Relaxed structures from a DFT study of Mo on Ru's site at the basal ⟨a⟩ edge dislocation in Ru (P63/mmc)

They can include metastable forms and reference structures, such as a clean host or a free molecule. Learned potentials proposed many of the starting structures, and made any amorphous part.

The defect in the dipole's cell (MoRu743), relaxed in PBEsol with the first 500 atoms held:
744
Lattice="41.8698 0 0 0.0729 25.5336 2.3305 0 0 9.3219" pbc="T T T"
Ru 9.901 5.577 0.554
Ru 4.471 1.298 0.74
Ru 15.733 1.311 0.733
Ru 7.262 1.406 0.698
Ru 10.095 1.443 0.69
Ru 12.938 1.419 0.696
Ru 4.173 5.471 0.749
Ru 16.022 5.474 0.738
Ru 7.103 5.578 0.681
Ru 13.245 5.621 0.669
Ru 26.88 0.746 0.822
Ru 29.653 0.678 0.839
Ru 32.44 0.684 0.839
Ru 35.215 0.752 0.82
Ru 24.102 0.865 0.804
Ru 37.989 0.869 0.803
Ru 21.319 1.009 0.784
Ru 40.768 1.008 0.784
Ru 1.676 1.15 0.764
Ru 18.534 1.159 0.763
Ru 29.698 4.915 0.788
Ru 32.416 4.92 0.789
Ru 26.981 4.971 0.786
Ru 35.134 4.976 0.785
Ru 24.264 5.072 0.781
Ru 37.849 5.077 0.781
Ru 21.541 5.201 0.775
Ru 40.57 5.202 0.775
Ru 1.43 5.335 0.768
Ru 18.815 5.339 0.767
Ru 8.628 3.496 1.405
Ru 11.547 3.532 1.365
Ru 0.19 3.17 1.537
Ru 20.036 3.173 1.536
Ru 2.963 3.311 1.514
Ru 17.249 3.324 1.504
Ru 5.788 3.47 1.456
Ru 14.428 3.473 1.461
Ru 36.436 7.144 1.549
Ru 38.963 11.541 1.546
Ru 28.304 2.821 1.577
Ru 31.051 2.791 1.58
Ru 33.801 2.825 1.576
Ru 25.554 2.906 1.566
Ru 36.548 2.911 1.566
Ru 22.799 3.031 1.552
Ru 39.3 3.033 1.553
Ru 39.115 7.257 1.551
Ru 20.35 7.39 1.56
Ru 41.782 7.389 1.557
Ru 2.553 7.53 1.575
Ru 17.712 7.539 1.58
Ru 5.15 7.698 1.622
Ru 15.136 7.723 1.636
Ru 41.578 11.687 1.561
Ru 2.316 11.837 1.58
Ru 17.971 11.848 1.583
Ru 4.92 11.984 1.602
Ru 15.368 11.998 1.605
Ru 7.533 12.089 1.621
Ru 10.146 12.115 1.636
Ru 12.755 12.094 1.623
Ru 41.43 16 1.55
Ru 2.19 16.139 1.56
Ru 4.835 16.262 1.568
Ru 7.493 16.35 1.574
Ru 15.468 16.273 1.569
Ru 10.153 16.38 1.577
Ru 12.812 16.356 1.575
Ru 7.663 7.888 1.708
Ru 12.62 7.874 1.74
Ru 10.159 7.818 1.769
Ru 11.422 5.6 2.842
Ru 8.68 5.588 2.918
Ru 8.665 1.425 3.028
Ru 11.523 1.447 3.008
Ru 14.332 1.374 3.049
Ru 5.598 5.536 3.048
Ru 25.491 0.802 3.143
Ru 36.601 0.806 3.144
Ru 22.711 0.936 3.125
Ru 39.378 0.937 3.123
Ru 0.287 1.079 3.105
Ru 19.927 1.083 3.104
Ru 3.072 1.224 3.084
Ru 17.135 1.235 3.081
Ru 5.876 1.366 3.051
Ru 31.057 4.91 3.119
Ru 33.775 4.941 3.117
Ru 25.622 5.018 3.114
Ru 36.492 5.023 3.114
Ru 22.904 5.135 3.109
Ru 39.209 5.138 3.109
Ru 0.062 5.268 3.103
Ru 20.179 5.269 3.102
Ru 2.804 5.402 3.094
Ru 17.424 5.408 3.087
Ru 14.637 5.551 3.055
Ru 39.031 9.393 3.096
Ru 41.662 9.532 3.106
Ru 2.405 9.682 3.123
Ru 17.877 9.694 3.126
Ru 41.514 13.845 3.095
Ru 2.259 13.991 3.11
Ru 4.883 14.128 3.126
Ru 15.413 14.139 3.127
Ru 7.516 14.218 3.138
Ru 12.781 14.225 3.141
Ru 10.149 14.255 3.145
Ru 41.309 18.143 3.099
Ru 2.106 18.274 3.105
Ru 18.208 18.285 3.106
Ru 4.784 18.389 3.108
Ru 15.529 18.399 3.109
Ru 7.47 18.469 3.11
Ru 10.157 18.503 3.111
Ru 12.845 18.476 3.11
Ru 38.25 22.219 3.148
Ru 41.029 22.362 3.119
Ru 1.918 22.499 3.104
Ru 18.419 22.509 3.104
Ru 4.67 22.621 3.091
Ru 15.664 22.633 3.09
Ru 7.418 22.709 3.08
Ru 10.166 22.745 3.076
Ru 12.916 22.717 3.08
Ru 28.269 0.706 3.165
Ru 31.045 0.668 3.172
Ru 33.83 0.711 3.159
Ru 4.992 9.849 3.151
Ru 15.295 9.866 3.158
Ru 7.577 9.971 3.202
Ru 10.145 9.992 3.228
Ru 12.716 9.982 3.209
Ru 10.095 3.496 3.707
Ru 12.965 3.523 3.729
Ru 4.374 3.387 3.818
Ru 15.847 3.402 3.819
Ru 7.219 3.535 3.766
Ru 6.004 24.78 3.836
Ru 14.339 24.794 3.835
Ru 8.776 24.852 3.818
Ru 11.563 24.857 3.816
Ru 29.679 2.797 3.911
Ru 32.426 2.8 3.909
Ru 26.929 2.857 3.902
Ru 35.174 2.863 3.902
Ru 24.178 2.965 3.89
Ru 37.924 2.969 3.89
Ru 21.42 3.101 3.875
Ru 40.679 3.101 3.876
Ru 1.574 3.241 3.858
Ru 18.645 3.248 3.851
Ru 35.094 7.098 3.878
Ru 37.776 7.198 3.88
Ru 21.679 7.32 3.885
Ru 40.451 7.322 3.884
Ru 1.236 7.458 3.894
Ru 19.028 7.463 3.896
Ru 3.858 7.61 3.922
Ru 16.419 7.627 3.931
Ru 40.271 11.614 3.884
Ru 1.012 11.762 3.901
Ru 3.618 11.914 3.922
Ru 16.671 11.926 3.925
Ru 6.225 12.043 3.942
Ru 14.065 12.057 3.946
Ru 40.121 15.926 3.873
Ru 0.873 16.07 3.886
Ru 3.511 16.205 3.895
Ru 16.792 16.215 3.895
Ru 6.163 16.311 3.901
Ru 14.141 16.321 3.902
Ru 8.823 16.374 3.906
Ru 11.482 16.376 3.906
Ru 39.795 20.197 3.889
Ru 0.649 20.329 3.881
Ru 3.369 20.455 3.876
Ru 16.955 20.466 3.876
Ru 6.086 20.557 3.871
Ru 8.803 20.618 3.868
Ru 11.521 20.618 3.868
Ru 14.239 20.567 3.871
Ru 36.747 24.236 3.919
Ru 39.541 24.381 3.892
Ru 0.451 24.524 3.873
Ru 19.899 24.53 3.872
Ru 3.228 24.663 3.855
Ru 17.116 24.674 3.852
Ru 6.408 7.809 3.983
Ru 13.884 7.835 4.021
Ru 8.841 12.116 3.961
Ru 11.449 12.112 3.962
Ru 8.9 7.882 4.086
Ru 11.399 7.853 4.086
Ru 10.269 5.571 5.209
Ru 13.051 5.58 5.301
Ru 21.319 1.009 5.445
Ru 40.768 1.008 5.445
Ru 1.677 1.151 5.426
Ru 18.533 1.158 5.423
Ru 4.471 1.296 5.399
Ru 15.732 1.314 5.398
Ru 7.263 1.408 5.362
Ru 10.099 1.441 5.35
Ru 12.938 1.415 5.354
Ru 29.699 4.918 5.45
Ru 32.417 4.917 5.449
Ru 26.981 4.971 5.446
Ru 35.133 4.976 5.447
Ru 24.264 5.072 5.442
Ru 37.85 5.078 5.442
Ru 21.542 5.2 5.436
Ru 40.57 5.203 5.437
Ru 1.424 5.335 5.429
Ru 18.805 5.34 5.428
Ru 4.2 5.466 5.408
Ru 16.055 5.485 5.403
Ru 6.974 5.611 5.356
Ru 37.711 9.328 5.423
Ru 40.349 9.462 5.431
Ru 1.101 9.605 5.444
Ru 19.177 9.613 5.447
Ru 40.21 13.77 5.416
Ru 0.951 13.918 5.433
Ru 3.57 14.062 5.449
Ru 39.986 18.074 5.423
Ru 0.77 18.21 5.434
Ru 3.444 18.335 5.437
Ru 16.87 18.346 5.438
Ru 6.126 18.435 5.439
Ru 14.188 18.442 5.44
Ru 8.813 18.493 5.441
Ru 11.502 18.498 5.441
Ru 0.54 22.431 5.442
Ru 19.799 22.439 5.442
Ru 3.295 22.563 5.428
Ru 17.041 22.574 5.428
Ru 6.044 22.671 5.416
Ru 8.793 22.734 5.408
Ru 11.54 22.739 5.406
Ru 14.29 22.681 5.415
Ru 26.879 0.745 5.482
Ru 29.655 0.68 5.501
Ru 32.442 0.682 5.499
Ru 35.215 0.753 5.481
Ru 24.102 0.865 5.465
Ru 37.99 0.869 5.463
Ru 3.703 9.761 5.466
Ru 16.585 9.782 5.469
Ru 6.28 9.925 5.505
Ru 14.003 9.938 5.516
Ru 16.725 14.076 5.45
Ru 6.198 14.183 5.463
Ru 8.833 14.246 5.474
Ru 14.098 14.19 5.466
Ru 11.465 14.251 5.474
Ru 39.644 22.291 5.46
Ru 8.864 9.995 5.552
Ru 11.425 9.997 5.553
Ru 8.654 3.524 6.037
Ru 5.778 3.46 6.131
Ru 11.563 3.492 6.06
Ru 14.411 3.491 6.104
Ru 10.173 24.868 6.145
Ru 28.303 2.821 6.237
Ru 31.052 2.791 6.241
Ru 33.8 2.825 6.238
Ru 25.555 2.905 6.227
Ru 36.549 2.911 6.227
Ru 22.8 3.03 6.213
Ru 39.301 3.033 6.214
Ru 0.189 3.17 6.199
Ru 20.034 3.174 6.195
Ru 2.968 3.313 6.171
Ru 17.253 3.323 6.17
Ru 36.436 7.144 6.209
Ru 39.115 7.258 6.212
Ru 20.35 7.39 6.219
Ru 41.782 7.389 6.219
Ru 2.556 7.528 6.234
Ru 17.717 7.541 6.242
Ru 38.963 11.541 6.207
Ru 41.578 11.687 6.222
Ru 2.316 11.837 6.241
Ru 17.971 11.849 6.244
Ru 41.43 15.999 6.211
Ru 2.19 16.139 6.221
Ru 4.835 16.262 6.229
Ru 7.493 16.349 6.235
Ru 15.468 16.273 6.23
Ru 10.152 16.38 6.238
Ru 12.812 16.356 6.235
Ru 38.414 20.13 6.224
Ru 41.158 20.264 6.215
Ru 2.01 20.394 6.209
Ru 18.316 20.404 6.209
Ru 4.727 20.509 6.204
Ru 15.597 20.52 6.204
Ru 7.445 20.594 6.2
Ru 10.162 20.626 6.198
Ru 12.879 20.6 6.2
Ru 38.146 24.308 6.234
Ru 21.291 24.456 6.213
Ru 40.931 24.453 6.213
Ru 1.84 24.595 6.194
Ru 18.507 24.604 6.193
Ru 4.617 24.726 6.174
Ru 15.727 24.736 6.174
Ru 7.388 24.823 6.159
Ru 12.949 24.831 6.153
Ru 5.148 7.696 6.282
Ru 15.139 7.734 6.302
Ru 4.92 11.984 6.263
Ru 15.369 11.998 6.266
Ru 7.533 12.088 6.28
Ru 10.145 12.115 6.297
Ru 12.755 12.094 6.286
Ru 35.341 24.166 6.268
Ru 10.139 7.82 6.431
Ru 7.669 7.877 6.381
Ru 12.633 7.89 6.387
Ru 8.727 5.606 7.514
Ru 11.46 5.591 7.553
Ru 3.073 1.223 7.745
Ru 17.135 1.237 7.741
Ru 5.872 1.363 7.715
Ru 8.673 1.441 7.674
Ru 11.529 1.432 7.689
Ru 14.325 1.382 7.705
Ru 5.578 5.539 7.727
Ru 14.614 5.551 7.693
Ru 7.418 22.709 7.742
Ru 10.167 22.744 7.737
Ru 12.915 22.716 7.74
Ru 28.265 0.705 7.822
Ru 31.051 0.667 7.833
Ru 33.826 0.711 7.824
Ru 25.493 0.8 7.807
Ru 36.601 0.808 7.803
Ru 22.712 0.935 7.785
Ru 39.378 0.937 7.785
Ru 0.286 1.079 7.766
Ru 19.926 1.083 7.765
Ru 31.057 4.91 7.78
Ru 33.775 4.941 7.779
Ru 25.622 5.018 7.775
Ru 36.492 5.023 7.775
Ru 22.904 5.135 7.77
Ru 39.209 5.138 7.77
Ru 0.06 5.268 7.764
Ru 20.178 5.269 7.763
Ru 2.807 5.401 7.752
Ru 17.427 5.41 7.752
Ru 39.031 9.393 7.757
Ru 41.662 9.532 7.768
Ru 2.405 9.682 7.783
Ru 17.878 9.694 7.788
Ru 4.992 9.846 7.812
Ru 15.296 9.871 7.82
Ru 41.515 13.844 7.756
Ru 2.259 13.991 7.771
Ru 4.883 14.127 7.786
Ru 15.413 14.14 7.789
Ru 7.516 14.219 7.8
Ru 12.781 14.225 7.801
Ru 10.149 14.255 7.806
Ru 41.309 18.143 7.761
Ru 2.105 18.275 7.767
Ru 18.207 18.285 7.767
Ru 4.785 18.389 7.769
Ru 15.53 18.399 7.77
Ru 7.469 18.47 7.771
Ru 10.158 18.503 7.772
Ru 12.845 18.476 7.771
Ru 38.255 22.221 7.804
Ru 41.028 22.362 7.781
Ru 1.919 22.499 7.765
Ru 18.419 22.508 7.765
Ru 4.671 22.622 7.751
Ru 15.664 22.633 7.752
Ru 7.572 9.978 7.861
Ru 10.147 9.992 7.889
Ru 12.711 9.979 7.872
Ru 7.233 3.523 8.403
Ru 10.09 3.501 8.373
Ru 12.978 3.547 8.415
Ru 21.419 3.101 8.536
Ru 40.678 3.101 8.538
Ru 1.576 3.241 8.517
Ru 18.647 3.249 8.515
Ru 4.365 3.387 8.488
Ru 15.836 3.402 8.469
Ru 35.094 7.1 8.539
Ru 37.776 7.197 8.541
Ru 21.679 7.32 8.545
Ru 40.451 7.322 8.545
Ru 40.271 11.614 8.545
Ru 40.12 15.926 8.534
Ru 0.873 16.071 8.547
Ru 39.789 20.197 8.549
Ru 0.649 20.33 8.542
Ru 3.37 20.455 8.537
Ru 16.956 20.466 8.537
Ru 6.086 20.557 8.532
Ru 8.803 20.615 8.529
Ru 11.521 20.622 8.529
Ru 14.238 20.566 8.532
Ru 0.45 24.524 8.534
Ru 19.899 24.531 8.533
Ru 3.229 24.663 8.515
Ru 17.116 24.675 8.513
Ru 6.003 24.781 8.498
Ru 8.778 24.85 8.479
Ru 14.338 24.793 8.495
Ru 11.565 24.858 8.479
Ru 29.678 2.797 8.571
Ru 32.425 2.8 8.572
Ru 26.929 2.857 8.563
Ru 35.175 2.863 8.563
Ru 24.178 2.964 8.551
Ru 37.923 2.969 8.551
Ru 1.237 7.458 8.554
Ru 19.03 7.463 8.559
Ru 3.858 7.607 8.583
Ru 16.42 7.631 8.595
Ru 1.012 11.762 8.562
Ru 3.618 11.912 8.583
Ru 16.671 11.928 8.587
Ru 6.224 12.047 8.604
Ru 8.841 12.112 8.62
Ru 11.449 12.118 8.625
Ru 14.064 12.053 8.607
Ru 3.511 16.204 8.556
Ru 16.792 16.216 8.557
Ru 6.163 16.312 8.562
Ru 14.141 16.32 8.564
Ru 8.823 16.373 8.567
Ru 11.483 16.377 8.567
Ru 36.747 24.234 8.578
Ru 39.541 24.382 8.554
Ru 6.411 7.811 8.66
Ru 13.888 7.837 8.66
Ru 8.905 7.877 8.739
Ru 11.405 7.865 8.753
Ru 37.71 9.328 10.084
Ru 40.349 9.461 10.092
Ru 1.102 9.605 10.105
Ru 19.177 9.613 10.107
Ru 3.701 9.763 10.126
Ru 16.581 9.779 10.133
Ru 40.21 13.77 10.077
Ru 0.951 13.918 10.094
Ru 3.57 14.063 10.11
Ru 16.725 14.075 10.112
Ru 6.198 14.181 10.124
Ru 8.833 14.248 10.134
Ru 11.465 14.249 10.136
Ru 14.098 14.192 10.126
Ru 39.985 18.074 10.086
Ru 0.77 18.21 10.094
Ru 3.444 18.335 10.098
Ru 16.87 18.346 10.099
Ru 6.126 18.434 10.101
Ru 14.188 18.444 10.101
Ru 8.813 18.495 10.102
Ru 11.502 18.497 10.102
Ru 39.642 22.291 10.123
Ru 0.54 22.431 10.102
Ru 19.8 22.439 10.104
Ru 3.295 22.563 10.089
Ru 17.041 22.575 10.089
Ru 6.044 22.671 10.077
Ru 8.793 22.735 10.068
Ru 11.541 22.739 10.069
Ru 14.289 22.68 10.076
Ru 6.283 9.923 10.167
Ru 14.004 9.938 10.177
Ru 8.863 10.001 10.21
Ru 11.424 9.991 10.218
Ru 4.617 24.724 10.837
Ru 15.725 24.739 10.833
Ru 7.392 24.823 10.816
Ru 12.953 24.833 10.817
Ru 10.167 24.869 10.807
Ru 38.411 20.131 10.888
Ru 41.159 20.264 10.876
Ru 2.01 20.394 10.87
Ru 18.316 20.404 10.87
Ru 4.728 20.509 10.865
Ru 15.597 20.52 10.865
Ru 7.445 20.593 10.861
Ru 10.162 20.626 10.859
Ru 12.88 20.6 10.861
Ru 35.346 24.169 10.926
Ru 38.145 24.309 10.896
Ru 21.292 24.456 10.874
Ru 40.932 24.453 10.874
Ru 1.84 24.595 10.855
Ru 18.506 24.604 10.854
Ru 31.08 15.548 1.43
Mo 28.507 15.568 1.449
Ru 31.062 7.033 1.546
Ru 25.69 7.139 1.548
Ru 28.375 7.063 1.545
Ru 33.751 7.065 1.546
Ru 28.44 11.321 1.514
Ru 31.075 11.275 1.514
Ru 33.707 11.315 1.517
Ru 25.806 11.392 1.532
Ru 36.339 11.405 1.53
Ru 23.184 11.535 1.544
Ru 33.657 15.557 1.453
Ru 25.914 15.667 1.5
Ru 36.229 15.684 1.503
Ru 23.335 15.843 1.528
Ru 38.819 15.85 1.534
Ru 20.739 16.003 1.549
Ru 23.013 7.253 1.55
Ru 20.575 11.69 1.562
Ru 18.11 16.15 1.561
Ru 28.584 17.666 2.929
Ru 31.081 17.713 2.885
Ru 33.554 17.658 2.93
Ru 28.465 13.44 3.038
Ru 31.074 13.424 3.016
Ru 33.689 13.447 3.035
Ru 25.854 13.54 3.049
Ru 26.08 17.799 3.008
Ru 36.074 17.835 3.033
Ru 28.34 4.937 3.117
Ru 28.409 9.182 3.08
Ru 31.068 9.155 3.078
Ru 33.729 9.185 3.082
Ru 25.753 9.264 3.087
Ru 36.386 9.271 3.088
Ru 23.109 9.388 3.095
Ru 20.483 9.534 3.107
Ru 36.302 13.548 3.053
Ru 23.249 13.689 3.072
Ru 38.906 13.695 3.076
Ru 20.645 13.847 3.094
Ru 18.034 14.001 3.112
Ru 23.503 17.997 3.074
Ru 38.666 18.003 3.083
Ru 20.87 18.149 3.098
Ru 23.967 22.215 3.15
Ru 21.186 22.365 3.123
Ru 26.813 22.047 3.22
Ru 35.438 22.073 3.189
Ru 32.564 22.01 3.283
Ru 29.663 22.054 3.263
Ru 29.761 11.281 3.842
Ru 32.389 11.29 3.842
Ru 29.803 15.545 3.769
Ru 32.359 15.542 3.764
Ru 27.211 15.604 3.804
Ru 34.943 15.608 3.811
Ru 24.634 15.753 3.849
Ru 29.719 7.037 3.875
Ru 32.407 7.041 3.876
Ru 27.032 7.094 3.876
Ru 24.351 7.192 3.879
Ru 27.121 11.343 3.851
Ru 35.023 11.351 3.853
Ru 24.496 11.462 3.866
Ru 37.652 11.47 3.868
Ru 21.88 11.613 3.883
Ru 19.272 11.769 3.903
Ru 37.52 15.77 3.85
Ru 22.042 15.926 3.871
Ru 19.426 16.078 3.886
Ru 25.168 20.052 3.915
Ru 37.018 20.067 3.911
Ru 22.417 20.199 3.891
Ru 19.678 20.339 3.882
Ru 25.486 24.224 3.921
Ru 22.685 24.38 3.896
Ru 34.239 19.922 3.965
Ru 28.193 19.971 4.044
Ru 28.279 24.125 3.966
Ru 31.123 24.098 3.969
Ru 33.954 24.125 3.957
Ru 30.954 19.968 4.108
Ru 29.825 17.685 5.234
Ru 32.327 17.659 5.225
Ru 27.338 17.705 5.294
Ru 34.818 17.721 5.332
Ru 27.08 9.214 5.415
Ru 29.739 9.159 5.41
Ru 32.399 9.16 5.41
Ru 35.058 9.223 5.415
Ru 24.428 9.322 5.421
Ru 21.794 9.46 5.431
Ru 29.773 13.425 5.354
Ru 32.382 13.42 5.354
Ru 27.156 13.48 5.371
Ru 34.998 13.49 5.375
Ru 24.549 13.611 5.391
Ru 37.605 13.617 5.395
Ru 21.947 13.768 5.414
Ru 19.34 13.925 5.433
Ru 24.8 17.911 5.384
Ru 37.365 17.921 5.393
Ru 22.191 18.076 5.421
Ru 19.541 18.219 5.433
Ru 25.373 22.135 5.501
Ru 36.843 22.145 5.501
Ru 22.575 22.29 5.468
Ru 28.25 22.022 5.595
Ru 31.121 22.043 5.61
Ru 33.995 21.997 5.555
Ru 31.082 15.545 6.088
Ru 28.506 15.554 6.108
Ru 33.648 15.563 6.112
Ru 31.063 7.032 6.206
Ru 25.691 7.138 6.208
Ru 28.375 7.06 6.207
Ru 33.751 7.064 6.207
Ru 23.013 7.253 6.212
Ru 28.441 11.31 6.175
Ru 31.074 11.28 6.17
Ru 33.706 11.317 6.178
Ru 25.808 11.397 6.188
Ru 36.339 11.404 6.191
Ru 23.186 11.536 6.205
Ru 20.575 11.69 6.223
Ru 25.919 15.671 6.157
Ru 36.232 15.682 6.165
Ru 23.34 15.844 6.19
Ru 38.818 15.85 6.194
Ru 20.736 16.004 6.209
Ru 18.111 16.15 6.222
Ru 23.799 20.13 6.232
Ru 21.04 20.27 6.216
Ru 24.084 24.303 6.238
Ru 26.582 19.989 6.268
Ru 35.619 19.996 6.271
Ru 29.697 24.093 6.311
Ru 32.552 24.11 6.291
Ru 26.883 24.166 6.271
Ru 32.518 19.947 6.409
Ru 29.785 19.945 6.47
Ru 31.066 17.723 7.541
Ru 33.561 17.648 7.604
Ru 28.594 17.662 7.582
Ru 28.409 9.181 7.742
Ru 31.07 9.154 7.738
Ru 33.728 9.184 7.743
Ru 25.751 9.262 7.746
Ru 36.386 9.271 7.749
Ru 28.467 13.444 7.694
Ru 31.077 13.419 7.68
Ru 33.688 13.445 7.695
Ru 25.851 13.537 7.711
Ru 36.302 13.548 7.714
Ru 23.25 13.688 7.733
Ru 38.906 13.694 7.737
Ru 26.078 17.812 7.678
Ru 36.075 17.831 7.692
Ru 23.506 18 7.736
Ru 38.669 18.001 7.742
Ru 28.34 4.937 7.778
Ru 23.109 9.387 7.756
Ru 20.483 9.534 7.768
Ru 20.645 13.847 7.754
Ru 18.034 14.002 7.773
Ru 20.869 18.149 7.757
Ru 23.973 22.213 7.817
Ru 21.183 22.366 7.783
Ru 32.587 22.04 7.916
Ru 26.791 22.066 7.859
Ru 35.429 22.062 7.863
Ru 29.676 22.01 7.954
Ru 29.798 15.549 8.413
Ru 32.359 15.535 8.426
Ru 27.215 15.601 8.448
Ru 29.718 7.038 8.536
Ru 32.407 7.038 8.537
Ru 27.033 7.093 8.538
Ru 24.351 7.191 8.54
Ru 27.125 11.339 8.506
Ru 29.755 11.281 8.497
Ru 32.388 11.287 8.503
Ru 35.023 11.352 8.514
Ru 24.496 11.461 8.527
Ru 37.652 11.469 8.529
Ru 21.88 11.612 8.544
Ru 34.941 15.61 8.47
Ru 24.638 15.757 8.504
Ru 37.522 15.768 8.513
Ru 22.042 15.925 8.531
Ru 19.427 16.078 8.547
Ru 19.679 20.338 8.543
Ru 19.273 11.769 8.564
Ru 34.11 19.956 8.64
Ru 25.205 20.063 8.584
Ru 37.044 20.061 8.57
Ru 22.406 20.199 8.551
Ru 28.281 24.122 8.622
Ru 31.124 24.094 8.63
Ru 33.956 24.128 8.622
Ru 25.485 24.228 8.587
Ru 22.685 24.379 8.555
Ru 28.002 19.932 8.652
Ru 31.303 19.963 8.764
Ru 29.827 17.703 9.869
Ru 32.323 17.659 9.899
Ru 29.779 13.407 10.008
Ru 32.382 13.423 10.017
Ru 27.152 13.474 10.029
Ru 35 13.486 10.034
Ru 27.326 17.705 9.966
Ru 34.815 17.721 9.975
Ru 24.795 17.905 10.041
Ru 27.08 9.218 10.075
Ru 29.738 9.16 10.07
Ru 32.399 9.161 10.071
Ru 35.058 9.221 10.077
Ru 24.427 9.319 10.081
Ru 21.793 9.46 10.092
Ru 24.548 13.607 10.051
Ru 37.604 13.62 10.057
Ru 21.945 13.768 10.074
Ru 19.34 13.925 10.095
Ru 37.364 17.923 10.056
Ru 22.188 18.076 10.079
Ru 19.541 18.218 10.095
Ru 22.572 22.29 10.125
Ru 28.241 22 10.228
Ru 33.982 22.01 10.239
Ru 25.386 22.134 10.175
Ru 36.851 22.144 10.154
Ru 31.123 22.038 10.271
Ru 35.634 19.994 10.915
Ru 23.793 20.128 10.889
Ru 21.043 20.27 10.877
Ru 26.892 24.157 10.937
Ru 24.083 24.301 10.899
Ru 26.627 19.995 10.955
Ru 29.689 24.108 10.952
Ru 32.545 24.094 10.967
Ru 32.484 19.931 11.123
Ru 29.72 19.953 11.097
